Relaxed structures: amorphous SiO2/HfO2 with an oxide layer of 50% Be and 50% Ta

Each slab has the added oxide between SiO2 below and HfO2 above. Learned potentials melted, quenched and relaxed it. DFT then relaxed only its middle, for up to 12 steps.

A slab (Be4Hf24O110Si24Ta4), relaxed in r2SCAN:
166
Lattice="10.5 0 0 0 10.5 0 0 0 29" pbc="T T F"
O 3.287 2.171 5.445
O 3.533 9.895 5.389
O 1.272 0.677 5.478
O 3.229 7.18 5.739
O 9.991 2.781 5.832
Si 2.821 0.724 5.992
O 2.45 4.68 5.956
O 5.011 3.895 6.133
O 9.232 0.253 6.181
Si 0.002 1.269 6.239
O 7.404 2.807 6.289
Si 3.462 3.5 6.352
Si 3.416 8.642 6.42
Si 2.376 6.126 6.65
Si 8.826 3.444 6.76
O 0.836 6.633 6.812
O 8.62 5.064 6.859
Si 6.089 3.212 7.136
O 1.993 8.897 7.216
O 7.237 9.408 7.307
O 4.726 8.61 7.353
Si 8.752 9.887 7.481
O 3.221 0.674 7.599
O 6.768 6.92 7.553
Si 0.744 7.982 7.742
O 9.786 8.64 7.653
O 0.48 1.343 7.799
O 5.498 1.942 7.959
O 3.233 3.182 7.951
Si 7.53 5.58 7.975
Si 6.188 8.374 7.971
O 6.457 4.384 8.188
O 3.021 6.167 8.165
O 9.069 2.975 8.302
Si 3.953 1.817 8.5
O 8.807 0.345 8.8
Si 9.789 1.639 8.859
O 1.043 7.512 9.273
O 8.17 5.9 9.446
Si 2.47 6.784 9.554
O 6.044 8.265 9.59
O 3.984 1.53 10.086
O 3.449 7.954 10.074
O 10.388 2.139 10.235
O 2.36 5.512 10.511
Si 4.878 8.331 10.714
Si 7.945 5.765 11.044
O 4.97 9.854 11.194
Si 4.66 0.902 11.434
O 6.592 4.934 11.411
O 9.206 4.888 11.615
Si 0.539 2.288 11.681
O 4.126 3.844 11.825
Si 2.724 4.653 11.812
O 7.994 7.191 11.829
O 1.213 0.837 11.866
O 1.555 3.537 11.934
O 6.037 1.654 11.982
O 4.976 7.352 12.013
O 7.806 9.792 12.313
Be 7.188 0.615 12.727
O 3.663 0.886 12.696
O 9.828 2.542 12.722
Ta 5.837 3.715 12.784
Si 9.15 4.002 12.954
O 2.89 5.839 12.967
Si 8.127 8.358 12.951
Si 2.163 0.518 13.126
Si 4.319 6.593 13.288
O 7.644 3.682 13.419
O 1.901 9.425 13.507
O 9.606 8.183 13.719
O 5.234 5.362 13.831
O 6.966 8.106 14.136
O 7.499 1.037 14.167
O 9.916 4.734 14.177
O 1.707 1.452 14.31
O 5.274 3.03 14.469
O 4.288 7.606 14.57
Ta 0.64 8.818 14.751
O 9.99 10.4 14.924
Be 2.154 2.268 15.421
Ta 5.691 8.617 15.443
O 4.777 10.219 15.44
Ta 8.504 0.684 15.632
O 1.251 7.18 15.579
Hf 10.075 3.938 15.926
Hf 4.649 4.317 15.854
O 3.51 2.265 16.128
O 7.302 9.736 16.135
O 8.864 2.472 16.178
Be 4.217 0.88 16.268
O 1.273 3.117 16.342
O 1.432 9.593 16.341
O 6.297 5.237 16.359
O 2.978 5.439 16.423
Si 2.102 6.709 16.925
O 5.928 7.918 17.237
O 9.355 4.973 17.42
O 9.166 0.112 17.628
O 3.176 7.805 17.624
O 3.908 0.505 17.775
Hf 7.478 5.859 17.756
O 4.432 3.751 17.878
O 8.6 7.637 17.868
Hf 2.513 2.73 18.131
O 0.961 6.661 18.128
Hf 2.309 9.717 18.092
Hf 7.462 9.408 18.153
O 6.781 0.923 18.271
O 1.347 1.052 18.477
O 7.361 3.947 18.658
O 0.969 3.712 18.936
Be 7.285 2.296 19.01
Hf 10.107 0.438 19.314
Hf 9.618 4.051 19.315
O 6.186 6.161 19.265
Hf 4.629 7.576 19.25
Hf 10.065 7.56 19.264
O 0.759 9.209 19.303
Hf 5.093 0.686 19.459
Hf 5.348 4.253 19.541
O 5.967 9.26 19.493
O 8.87 2.172 19.722
O 3.5 2.26 19.844
O 3.756 5.827 19.842
O 3.488 9.309 19.811
O 8.783 9.328 19.841
O 8.984 5.878 19.867
O 6.093 2.387 20.044
O 4.716 0.572 21.483
O 9.968 0.562 21.497
O 4.717 4.069 21.483
O 9.97 4.064 21.499
O 4.718 7.571 21.479
O 9.969 7.566 21.5
O 2.189 0.566 21.678
O 7.442 0.576 21.689
O 2.192 4.069 21.681
O 7.444 4.072 21.688
O 2.189 7.569 21.677
O 7.446 7.574 21.688
Hf 3.309 2.319 21.964
Hf 8.56 2.322 21.983
Hf 3.308 5.821 21.963
Hf 8.56 5.822 21.984
Hf 3.308 9.319 21.961
Hf 8.56 9.325 21.982
Hf 0.727 0.565 23.077
Hf 5.968 0.574 23.071
Hf 0.729 4.066 23.078
Hf 5.97 4.073 23.071
Hf 0.728 7.567 23.078
Hf 5.97 7.574 23.068
O 4.679 2.326 23.439
O 4.677 5.826 23.438
O 4.677 9.324 23.435
O 1.879 2.316 23.496
O 7.12 2.325 23.506
O 9.937 2.316 23.452
O 1.875 5.82 23.496
O 7.117 5.824 23.501
O 9.932 5.815 23.457
O 1.877 9.314 23.496
O 7.117 9.325 23.502
O 9.933 9.322 23.456

A slab (Be4Hf24O110Si24Ta4), relaxed in r2SCAN:
166
Lattice="10.5 0 0 0 10.5 0 0 0 28" pbc="T T F"
O 6.418 1.572 5.066
O 6.151 4.342 5.092
O 4.098 6.416 5.067
O 1.29 6.825 5.111
O 8.534 3.008 5.239
O 9.166 7.465 5.212
O 7.341 9.453 5.373
O 0.769 2.7 5.638
Si 6.956 3.012 5.635
O 6.619 6.899 5.643
O 4.811 10.078 5.631
O 10.021 4.987 5.701
Si 5.498 5.743 5.699
Si 6.309 0.128 5.825
Si 10.364 6.546 5.842
Si 2.75 7.057 5.806
Si 7.791 7.989 5.926
Si 9.867 3.431 6.047
O 2.774 8.665 6.037
O 2.642 0.963 6.096
Si 3.431 10.082 6.46
Si 2.055 2.389 6.594
O 3.116 3.634 6.615
O 5.06 5.32 7.206
O 2.64 6.227 7.2
O 6.863 2.955 7.269
O 6.517 0.387 7.41
O 10.346 6.828 7.453
O 8.091 8.083 7.534
O 9.66 3.035 7.621
Si 3.524 4.917 7.559
O 3.594 10.123 8.066
O 1.585 2.335 8.152
Si 6.589 1.735 8.296
Si 9.029 7.041 8.373
O 8.13 5.674 8.547
Si 0.152 2.774 8.845
O 5.233 2.247 8.974
O 3.112 4.628 9.109
O 7.712 1.411 9.389
O 10.378 4.186 9.652
Si 3.328 10.114 9.671
O 10.209 1.515 9.755
Si 9.183 5.289 9.858
O 9.692 6.895 9.86
O 1.815 9.82 10.189
Si 8.845 0.93 10.411
O 4.356 9.077 10.433
O 3.686 1.003 10.469
Si 4.78 2.175 10.512
Si 3.25 4.729 10.727
O 8.799 9.806 10.669
O 4.102 6.089 11.009
O 4.178 3.485 11.151
O 8.506 4.979 11.271
O 6.158 1.972 11.363
O 1.909 4.527 11.648
Si 1.432 10.013 11.803
O 8.674 1.56 11.916
Si 9.152 8.964 12.042
Si 4.376 9.251 12.055
O 0.824 0.922 12.191
O 8.559 7.475 12.2
O 0.269 8.907 12.188
O 6.457 5.962 12.42
Si 4.887 6.288 12.424
Be 10.2 1.881 12.512
Si 8.06 5.961 12.499
O 2.881 9.686 12.547
O 5.64 10.137 12.572
O 4.703 7.869 12.857
Ta 6.707 1.224 12.964
Si 1.327 4.103 13.14
O 10.48 3.239 13.15
O 8.358 9.769 13.296
O 4.167 5.332 13.438
O 5.041 1.918 13.68
O 8.691 5.355 13.876
O 1.141 5.491 14.044
O 2.488 3.371 14.095
O 7.596 2.269 14.254
Be 10.109 5.967 14.745
O 6.732 8.136 14.896
O 2.372 0.811 15.027
Ta 3.715 2.034 15.003
O 9.672 7.496 15.032
Hf 3.077 5.366 15.08
Ta 8.759 9.065 15.119
O 3.761 7.208 15.297
Ta 5.025 8.587 15.309
O 10.106 10.332 15.278
O 5.074 0.002 15.375
Hf 8.453 3.773 15.369
O 4.342 3.854 15.707
O 10.003 4.968 16.023
Hf 1.149 0.054 16.599
O 7.314 4.775 16.614
O 2.634 9.267 16.63
O 7.804 9.633 16.706
O 9.302 2.605 16.82
O 2.058 5.162 16.862
O 4.18 1.815 17.008
O 1.458 2.113 17.071
O 6.732 2.075 17.101
O 5.19 8.666 17.242
Hf 5.744 0.323 17.407
Hf 0.5 3.816 17.426
Hf 5.574 3.813 17.387
O 4.858 5.76 17.492
O 10.392 8.978 17.517
Be 5.527 7.171 18.07
Be 0.403 7.726 18.256
O 7.071 7.211 18.457
Hf 3.155 9.014 18.52
O 1.904 0.182 18.638
Hf 2.854 2.011 18.648
Hf 8.246 2.064 18.572
Hf 8.122 5.54 18.617
Hf 3.078 5.6 18.602
O 1.855 7.339 18.588
Hf 8.595 9.207 18.553
O 7.132 0.253 18.848
O 4.43 0.258 18.994
O 9.577 0.472 19.036
O 4.329 3.691 18.994
O 1.85 3.829 18.971
O 7.048 3.872 18.963
O 9.64 3.946 18.98
O 9.636 7.167 19.007
O 4.354 7.364 19.159
O 3.201 2.068 20.714
O 8.451 2.068 20.717
O 3.201 5.57 20.714
O 8.451 5.569 20.716
O 3.202 9.068 20.713
O 8.452 9.066 20.716
O 0.479 2.065 20.916
O 5.73 2.067 20.912
O 0.479 5.564 20.914
O 5.73 5.566 20.911
O 0.48 9.065 20.913
O 5.73 9.067 20.91
Hf 4.619 0.318 21.198
Hf 9.869 0.313 21.201
Hf 4.618 3.817 21.197
Hf 9.867 3.814 21.202
Hf 4.617 7.317 21.196
Hf 9.867 7.314 21.201
Hf 1.955 2.064 22.301
Hf 7.204 2.065 22.301
Hf 1.955 5.564 22.301
Hf 7.204 5.566 22.301
Hf 1.956 9.063 22.3
Hf 7.203 9.066 22.3
O 0.81 0.313 22.726
O 3.252 0.316 22.67
O 6.059 0.317 22.723
O 8.501 0.315 22.674
O 0.809 3.815 22.729
O 3.25 3.816 22.669
O 6.059 3.818 22.725
O 8.5 3.817 22.675
O 0.811 7.314 22.726
O 3.251 7.317 22.672
O 6.059 7.317 22.723
O 8.5 7.317 22.676

A slab (Be4Hf24O110Si24Ta4), relaxed in r2SCAN:
166
Lattice="10.5 0 0 0 10.5 0 0 0 29" pbc="T T F"
O 5.259 4.156 5.427
O 2.559 4.74 5.358
O 4.433 6.752 5.371
O 10.474 4.151 5.694
Si 4.066 5.213 5.805
O 2.59 8.597 5.804
O 5.955 1.586 5.912
O 5.133 9.379 5.867
O 7.864 3.404 6.105
O 10.284 9.016 6.082
Si 4.122 8.143 6.21
Si 6.244 3.152 6.292
Si 1.242 4.993 6.309
O 0.971 6.608 6.34
O 7.634 10.082 6.369
Si 6.064 0.06 6.526
Si 1.165 8.214 6.512
Si 9.262 3.897 6.769
Si 8.955 9.348 7.008
O 3.843 5.244 7.404
O 9.126 5.378 7.411
O 8.441 7.936 7.582
O 5.896 3.523 7.838
O 4.256 7.725 7.809
O 1.379 4.453 7.861
O 5.434 0.229 8.025
O 9.848 2.943 7.984
O 1.408 8.662 8.045
O 6.817 6.023 8.185
O 9.446 10.3 8.222
Si 8.358 6.497 8.261
Si 3.867 6.323 8.598
Si 6.134 4.733 8.899
Si 0.545 3.571 8.958
O 3.303 1.022 9.079
Si 4.378 10.329 9.296
O 2.533 6.626 9.374
Si 1.955 8.143 9.479
O 4.863 5.504 9.601
Si 9.75 0.193 9.727
O 8.909 6.685 9.749
O 1.408 2.598 9.788
O 3.25 9.127 9.77
O 0.857 0.127 9.933
O 7.176 4.074 9.94
O 0.128 4.785 10.006
Si 2.063 1.193 10.092
O 9.091 1.689 10.371
O 0.698 7.65 10.448
Si 10.257 6.284 10.533
O 5.261 10.362 10.641
Be 8.218 3.333 10.691
O 9 9.882 10.921
O 2.573 1.273 11.575
Si 8.608 0.758 11.754
O 7.053 0.952 12.045
O 8.92 3.522 11.994
O 9.847 6.052 12.113
Si 5.669 0.108 12.194
Si 3.334 1.978 12.807
O 3.781 3.546 12.753
O 4.654 1.066 12.986
Si 9.5 4.593 12.995
O 9.453 1.06 13.08
O 5.884 9.28 13.081
Be 9.764 7.3 13.177
O 3.625 7.781 13.324
O 8.565 8.063 13.599
O 0.656 7.577 13.676
O 0.396 4.221 13.769
O 5.576 6.101 13.936
O 2.329 1.903 14.038
O 6.248 3.517 14.017
O 8.451 5.028 14.059
Ta 4.735 4.401 14.189
Ta 5.276 7.893 14.312
Ta 2.199 7.598 14.603
O 2.217 9.664 14.591
Si 9.108 1.115 14.696
Be 7.619 3.951 14.786
O 2.387 5.589 14.803
Si 8.326 8.679 15.044
O 8.23 10.3 15.008
O 8.256 2.388 15.223
Si 1.048 4.664 15.225
O 0.04 1.075 15.409
Ta 1.949 0.716 15.462
O 6.838 8.185 15.638
O 4.172 7.896 15.818
O 4.374 3.951 15.949
O 0.013 5.666 16.023
O 1.313 3.348 16.165
O 3.594 1.109 16.313
O 7.48 4.495 16.273
O 9.222 8.18 16.29
O 1.786 7.936 16.446
Be 9.052 5.093 16.552
Hf 7.633 2.792 17.326
O 1.43 0.521 17.429
Hf 4.029 2.686 17.44
O 9.45 3.801 17.517
O 5.843 1.781 17.747
O 8.923 6.174 17.745
Hf 0.302 7.285 17.709
O 9.051 1.319 17.769
Hf 0.417 2.399 17.846
O 2.142 5.953 17.842
O 5.649 6.878 17.834
Hf 7.572 7.744 17.753
Hf 3.495 7.598 17.877
O 2.305 2.842 18.466
O 4.136 9.425 18.55
O 7.094 9.503 18.53
O 9.479 8.616 18.687
O 1.794 8.48 18.834
O 4.288 4.135 18.896
O 7.272 4.041 18.983
Hf 5.638 0.276 19.177
Hf 2.243 10.373 19.172
Hf 8.995 10.454 19.245
Hf 2.224 4.734 19.345
Hf 9.188 4.936 19.343
Hf 5.738 5.462 19.273
O 0.346 3.734 19.511
O 0.291 6.293 19.641
O 0.374 0.9 19.682
O 3.867 1.173 19.689
O 3.874 6.53 19.727
O 7.452 6.595 19.747
O 7.385 1.154 19.829
O 2.131 0.012 21.374
O 5.63 0.012 21.373
O 9.133 0.012 21.374
O 2.13 5.263 21.372
O 5.631 5.263 21.372
O 9.132 5.263 21.371
O 2.131 2.537 21.566
O 5.631 2.538 21.568
O 9.129 2.538 21.566
O 2.13 7.789 21.564
O 5.631 7.789 21.567
O 9.13 7.788 21.566
Hf 0.379 1.423 21.855
Hf 3.88 1.423 21.857
Hf 7.38 1.423 21.857
Hf 0.38 6.673 21.854
Hf 3.88 6.674 21.854
Hf 7.38 6.674 21.855
Hf 2.131 4.009 22.955
Hf 5.631 4.01 22.955
Hf 9.131 4.01 22.955
Hf 2.131 9.259 22.956
Hf 5.632 9.259 22.957
Hf 9.132 9.259 22.957
O 0.381 0.053 23.331
O 3.881 0.053 23.332
O 7.38 0.052 23.331
O 0.38 5.303 23.328
O 3.88 5.303 23.328
O 7.383 5.303 23.328
O 0.38 2.862 23.378
O 3.881 2.862 23.381
O 7.38 2.861 23.384
O 0.381 8.111 23.38
O 3.88 8.111 23.38
O 7.381 8.111 23.382

A slab (Be4Hf24O110Si24Ta4), relaxed in r2SCAN:
166
Lattice="10.5 0 0 0 10.5 0 0 0 29" pbc="T T F"
O 8.712 0.802 5.43
O 0.924 1.578 5.544
O 3.571 0.845 5.597
O 3.072 6.178 5.585
O 9.361 3.34 5.672
O 2.744 3.464 5.686
O 6.132 10.405 5.828
O 8.337 8.736 5.871
Si 9.87 1.815 6.009
O 0.664 5.128 5.993
Si 2.43 1.911 6.114
O 8.807 6.131 6.081
O 4.128 8.732 6.056
Si 2.249 4.91 6.234
Si 7.721 10.218 6.173
Si 9.651 4.77 6.415
Si 4.583 10.281 6.355
Si 3.612 7.319 6.642
Si 8.448 7.494 6.912
O 4.711 6.505 7.52
O 9.931 1.533 7.613
O 7.008 7.413 7.605
O 2.51 1.845 7.741
O 2.352 7.602 7.651
O 7.852 10.403 7.786
O 2.392 4.998 7.859
O 4.439 0.126 7.958
O 9.295 4.494 7.988
O 9.434 7.773 8.189
O 7.606 2.42 8.282
O 6.715 4.896 8.37
Si 6.062 6.389 8.38
Si 8.604 1.15 8.467
Si 7.96 3.932 8.74
Si 2.115 6.365 8.69
Si 3.667 1.329 8.759
O 4.771 2.489 9.135
O 0.713 6.514 9.462
Si 9.861 7.364 9.657
O 2.858 0.787 10.032
O 3.15 6.48 9.961
O 6.003 6.769 9.961
O 8.693 0.907 10.078
O 8.349 3.84 10.299
O 8.846 6.306 10.315
Si 5.182 2.819 10.685
O 5.294 4.399 10.725
O 9.822 8.61 10.693
O 6.571 2.16 11.137
Si 8.621 5.072 11.293
Si 5.831 5.802 11.257
Si 2.599 1.531 11.447
O 1.225 2.425 11.405
Si 7.961 1.344 11.497
Si 3.136 6.727 11.581
O 3.949 2.412 11.68
O 2.893 8.304 11.923
O 10.048 4.577 12.069
O 7.235 5.431 12.072
O 4.651 6.4 12.18
O 9.168 2.177 12.297
O 2.089 5.735 12.276
Si 9.491 8.327 12.278
Si 0.059 2.964 12.396
Be 0.617 5.847 12.405
O 7.426 0.264 12.527
O 2.48 0.38 12.549
O 7.882 8.041 12.6
O 10.299 7.024 12.696
Si 3.335 9.531 12.898
O 4.9 9.76 12.97
O 9.954 9.555 13.224
Be 6.091 0.164 13.294
O 0.817 3.126 13.825
Si 7.366 7.815 14.122
O 2.673 9.194 14.378
O 5.805 1.249 14.451
O 6.005 7.003 14.503
O 3.693 3.257 14.652
O 7.061 3.79 14.711
O 8.468 6.812 14.84
Be 4.707 6.258 14.92
O 7.457 9.211 14.963
Hf 9.368 9.845 15.039
O 3.24 6.658 15.129
Ta 5.506 2.855 15.191
Ta 1.916 3.438 15.358
O 9.861 1.149 15.455
Hf 7.339 5.515 15.748
O 5.219 5.045 15.834
Ta 2.228 8.069 15.771
O 0.359 8.777 15.938
O 0.794 4.809 15.979
O 1.506 1.963 16.304
O 5.456 2.665 17.112
O 3.15 9 17.101
O 8.466 4.796 17.232
Ta 10.232 1.498 17.287
O 8.545 2.307 17.323
O 6.565 6.787 17.32
O 3.043 3.918 17.365
O 1.346 7.012 17.434
O 9.108 10.176 17.465
Hf 10.463 5.303 17.732
Hf 4.854 4.813 17.837
O 4.101 6.692 17.812
O 9.363 7.06 17.883
Hf 5.224 8.43 17.869
O 4.934 10.468 17.966
Be 5.483 1.416 18.137
Hf 0.065 8.722 18.121
O 1.048 0.214 18.198
O 0.396 3.159 18.271
Hf 8.006 3.261 18.989
O 6.532 4.749 19.026
Hf 7.773 6.578 18.99
Hf 2.892 10.248 18.975
O 6.661 1.568 19.136
Hf 2.26 3.427 19.143
Hf 2.576 6.833 19.147
O 6.818 8.599 19.056
Hf 7.916 10.401 19.184
O 1.283 5.274 19.317
O 3.408 1.666 19.418
O 1.577 8.587 19.448
O 9.231 1.481 19.605
O 3.789 4.923 19.611
O 9.119 5.021 19.597
O 4.076 8.528 19.573
O 9.287 8.824 19.675
O 2.742 3.306 21.231
O 7.997 3.324 21.231
O 2.748 6.795 21.237
O 8 6.824 21.229
O 2.741 10.319 21.24
O 7.994 10.313 21.239
O 0.019 3.317 21.433
O 5.271 3.315 21.419
O 0.027 6.818 21.429
O 5.273 6.812 21.42
O 0.02 10.315 21.445
O 5.266 10.316 21.434
Hf 4.15 1.567 21.721
Hf 9.408 1.567 21.723
Hf 4.151 5.062 21.715
Hf 9.407 5.07 21.716
Hf 4.159 8.561 21.718
Hf 9.407 8.565 21.728
Hf 1.491 3.313 22.82
Hf 6.735 3.319 22.811
Hf 1.49 6.809 22.822
Hf 6.741 6.815 22.811
Hf 1.492 10.313 22.828
Hf 6.738 10.317 22.819
O 2.781 1.566 23.197
O 5.588 1.572 23.244
O 8.027 1.574 23.185
O 0.338 5.068 23.249
O 2.78 5.053 23.191
O 5.586 5.066 23.24
O 8.027 5.074 23.182
O 2.783 8.557 23.185
O 5.591 8.563 23.243
O 8.03 8.566 23.195
O 0.34 1.568 23.253
O 0.342 8.56 23.259

A slab (Be4Hf24O110Si24Ta4), relaxed in r2SCAN:
166
Lattice="10.5 0 0 0 10.5 0 0 0 29" pbc="T T F"
O 4.519 5.859 5.356
O 6.736 7.377 5.495
O 4.384 8.617 5.458
O 4.951 3.143 5.691
O 8.844 5.83 5.833
O 5.227 0.574 5.893
Si 5.155 7.275 5.879
O 8.979 3.137 6.032
O 2.621 10.382 6.145
O 0.638 4.596 6.29
Si 4.517 4.554 6.347
Si 8.043 7.101 6.43
Si 4.161 9.939 6.364
O 8.569 0.456 6.538
Si 9.541 4.578 6.549
O 9.036 8.365 6.492
O 1.422 2.11 6.6
Si 5.426 1.963 6.708
O 3.075 4.313 7.04
Si 8.461 1.982 7.054
Si 1.598 0.597 7.181
Si 1.624 3.633 7.154
O 6.899 2.22 7.273
Si 9.264 9.726 7.328
O 0.322 10.137 7.373
O 5.689 4.797 7.454
O 5.017 7.252 7.505
O 7.51 6.721 7.927
O 4.37 9.854 8.004
O 4.508 1.939 8.062
O 9.303 4.631 8.182
Si 6.006 6.187 8.226
O 9.339 2.092 8.435
O 2.257 0.732 8.659
O 1.1 3.578 8.707
Si 3.866 0.668 8.845
O 8.564 9.489 8.796
Si 10.008 3.449 9.067
O 5.901 5.993 9.837
O 3.938 0.453 10.431
Si 8.627 9.841 10.384
O 9.505 3.477 10.61
O 8.954 0.826 10.831
Be 8.392 2.213 10.828
O 7.099 9.46 10.854
O 1.527 9.803 10.958
O 6.954 2.62 11.056
O 9.64 8.799 11.117
Si 2.483 0.574 11.187
O 1.919 2.085 11.198
O 8.222 5.752 11.233
Si 6.655 5.966 11.29
O 4.291 3.071 11.372
Be 9.295 4.765 11.54
O 2.281 4.783 11.664
Si 0.591 8.767 11.826
Si 5.777 3.192 11.937
Si 2.77 3.309 11.983
O 1.15 7.294 11.975
Be 1.243 5.784 12.074
O 6.215 7.31 12.102
Si 6.569 8.854 12.217
O 6.036 4.8 12.298
O 10.429 5.001 12.679
O 2.935 0.379 12.771
O 5.334 9.697 12.819
O 0.443 9.498 13.32
O 7.737 9.076 13.38
O 5.887 2.655 13.512
O 2.779 2.925 13.552
Si 3.982 9.938 13.612
O 8.424 4.003 13.741
Be 2.745 1.502 14.021
O 3.224 8.591 14.006
Si 9.888 4.666 14.181
Ta 6.76 3.972 14.598
O 4.062 0.575 14.785
Si 0.647 10.119 14.768
O 1.495 1.009 14.955
O 9.608 6.049 14.992
Ta 8.019 9.905 14.999
O 9.679 0.27 15.214
O 0.129 3.609 15.157
O 6.701 5.755 15.226
O 6.693 0.497 15.489
Hf 2.918 7.779 15.778
O 1.053 8.967 15.861
O 4.665 3.323 16.024
O 7.405 3.195 16.105
O 3.198 5.797 16.111
O 8.046 8.54 16.229
Hf 8.207 6.46 16.322
Hf 5.074 1.392 16.355
O 4.6 8.407 16.351
Hf 0.701 2.259 16.535
O 2.273 3.189 17.347
Ta 3.704 4.463 17.273
O 8.88 5.059 17.581
O 3.916 0.529 17.689
O 1.186 0.619 17.726
O 9.569 2.336 17.826
O 2.508 8.205 17.796
O 6.802 7.117 17.867
O 6.285 1.909 17.954
O 9.332 10.023 17.971
O 9.597 7.523 18.054
Hf 0.68 8.997 18.111
O 6.224 9.699 18.124
Hf 7.795 3.299 18.183
O 5.449 4.654 18.192
Hf 4.383 8.783 18.336
Ta 7.903 8.816 18.537
O 3.033 5.396 18.921
Hf 2.602 0.958 19.423
Hf 9.498 5.916 19.427
Hf 6.169 6.036 19.441
Hf 9.784 0.959 19.464
Hf 5.901 0.766 19.555
O 7.788 4.77 19.731
O 0.656 4.84 19.848
O 1.028 7.258 19.841
O 4.665 7.393 19.781
O 0.864 9.962 19.819
O 4.281 2.126 19.942
O 7.924 2.101 19.889
Si 1.908 5.855 19.942
O 4.167 10.049 19.904
O 0.908 2.076 19.98
O 7.922 7.399 19.972
O 7.822 10.043 19.951
O 2.585 0.983 21.587
O 6.078 0.981 21.589
O 9.572 0.981 21.59
O 2.582 6.239 21.563
O 6.075 6.234 21.567
O 9.574 6.236 21.564
O 2.582 3.509 21.773
O 6.077 3.507 21.783
O 9.578 3.506 21.778
O 2.584 8.766 21.761
O 6.087 8.764 21.764
O 9.582 8.764 21.762
Hf 0.833 7.649 22.041
Hf 4.334 7.647 22.043
Hf 7.832 7.646 22.045
Hf 0.83 2.395 22.07
Hf 4.329 2.392 22.075
Hf 7.827 2.393 22.076
Hf 2.581 4.987 23.152
Hf 6.078 4.987 23.159
Hf 9.579 4.987 23.154
Hf 2.585 10.225 23.165
Hf 6.085 10.225 23.168
Hf 9.582 10.225 23.167
O 0.832 1.02 23.54
O 4.331 1.019 23.549
O 0.829 6.279 23.513
O 4.327 6.279 23.52
O 7.827 6.28 23.521
O 7.827 1.021 23.55
O 0.832 3.84 23.588
O 4.326 3.837 23.595
O 7.83 3.84 23.593
O 0.834 9.077 23.579
O 4.335 9.075 23.579
O 7.836 9.076 23.584
